Relaxed surfaces of MgAl2Te4 (I-42m)

Miller indices refer to the conventional cell with roughly a = 6.0 Å, c = 12.2 Å. A slab's termination, or an adsorbate's site, needn't be the most stable one. Unless it was free, the lattice is the bulk crystal's, which may come from another functional.

A (001) slab (8 Al, 4 Mg and 16 Te atoms), relaxed in r2SCAN+rVV10:
28
Lattice="5.9555 0 0 0 11.9111 0 0 0 26.9271" pbc="T T F"
Te 1.508 4.492 8.606
Te 4.448 7.419 8.606
Te 4.261 1.693 8.691
Te 1.695 10.218 8.691
Mg 0 0 9.818
Al 5.931 3.231 10.204
Al 2.978 5.956 10.182
Al 0.025 8.68 10.204
Al 2.978 0 10.293
Te 1.339 1.433 11.861
Te 4.572 4.658 11.915
Te 1.383 7.253 11.915
Te 4.617 10.478 11.861
Mg 2.978 3.074 13.464
Mg 2.978 8.837 13.464
Te 1.383 4.658 15.012
Te 4.572 7.253 15.012
Te 4.617 1.433 15.066
Te 1.339 10.478 15.066
Al 2.978 0 16.635
Al 0.025 3.231 16.723
Al 2.978 5.956 16.745
Al 5.931 8.68 16.723
Mg 0 0 17.109
Te 1.695 1.693 18.236
Te 4.261 10.218 18.236
Te 4.448 4.492 18.321
Te 1.508 7.419 18.321

A (101) slab (6 Al, 3 Mg and 12 Te atoms), relaxed in r2SCAN+rVV10:
21
Lattice="5.9555 0 0 -2.9778 6.9715 0 0 0 29.3574" pbc="T T F"
Te -1.132 3.793 7.071
Te 1.294 6.653 8.426
Al -0.377 1.932 8.52
Mg 3.061 4.521 9.032
Te 1.548 2.405 10.171
Al 2.978 0.245 10.675
Te -1.428 5.139 11.368
Te 4.613 1.14 12.544
Al 2.986 5.989 13.327
Te 1.345 3.995 13.887
Mg 2.976 1.884 14.679
Te -1.633 6.744 15.471
Al 0.008 4.751 16.03
Te 4.613 2.628 16.813
Te 1.55 5.6 17.99
Al 2.978 3.523 18.683
Te 1.548 1.362 19.187
Mg 0.083 6.218 20.326
Al -0.377 1.836 20.837
Te -1.683 4.086 20.931
Te 1.845 6.947 22.286

A (103) slab (8 Al, 4 Mg and 16 Te atoms), relaxed in r2SCAN+rVV10:
28
Lattice="5.9555 0 0 -2.9778 10.9334 0 0 0 27.0615" pbc="T T F"
Te 1.427 4.538 7.021
Te 1.651 8.808 7.241
Al 2.58 6.608 7.963
Te 4.321 2.213 8.693
Mg 2.7 10.734 8.762
Al 0.042 4.229 9.169
Te -1.296 6.521 9.56
Te -1.267 10.498 10.629
Al 2.999 1.863 10.946
Te 1.38 3.872 11.455
Mg 3.085 6.051 11.804
Te 1.452 8.288 12.137
Al 3.052 10.315 12.704
Te 4.655 1.623 13.009
Te -1.301 5.645 14.053
Al 0.074 7.887 14.357
Te -1.525 9.914 14.925
Mg 3.085 1.217 15.257
Te 1.38 3.396 15.606
Al 2.999 5.405 16.116
Te 1.711 7.704 16.433
Te 4.66 0.748 17.502
Al 0.042 3.039 17.893
Mg -0.278 7.467 18.299
Te 4.321 5.055 18.369
Al 2.58 0.661 19.099
Te -1.327 9.394 19.821
Te 1.427 2.73 20.041

A (102) slab (10 Al, 5 Mg and 20 Te atoms), relaxed in r2SCAN+rVV10 with the first 7 atoms held:
35
Lattice="5.9555 0 0 0 17.3439 0 0 0 23.1835" pbc="T T F"
Te 4.598 2.512 11.503
Te 4.335 15.505 11.489
Al 0 0.246 11.592
Al 0 8.918 11.592
Mg 0 13.254 11.592
Te 4.598 6.652 11.68
Te 4.335 11.003 11.694
Te 4.65 15.024 6.443
Te 4.708 6.574 7.02
Te 4.241 2.243 7.18
Te 4.323 10.843 7.232
Al 5.508 13.04 7.71
Mg 5.566 17.177 7.69
Al 5.543 4.418 7.862
Mg 3.114 6.773 9.246
Te 1.297 8.892 9.299
Te 1.61 13.282 9.314
Al 2.938 10.948 9.402
Al 2.925 2.249 9.493
Te 1.629 17.317 9.526
Te 1.487 4.43 9.598
Te 1.487 4.734 13.585
Al 2.925 6.915 13.69
Te 1.629 9.19 13.658
Al 2.938 15.559 13.781
Te 1.297 0.272 13.884
Mg 3.114 2.391 13.937
Te 1.61 13.226 13.87
Al 5.543 4.746 15.322
Mg 5.566 9.331 15.494
Al 5.508 13.468 15.474
Te 4.241 6.921 16.003
Te 4.323 15.665 15.952
Te 4.708 2.59 16.163
Te 4.65 11.484 16.741
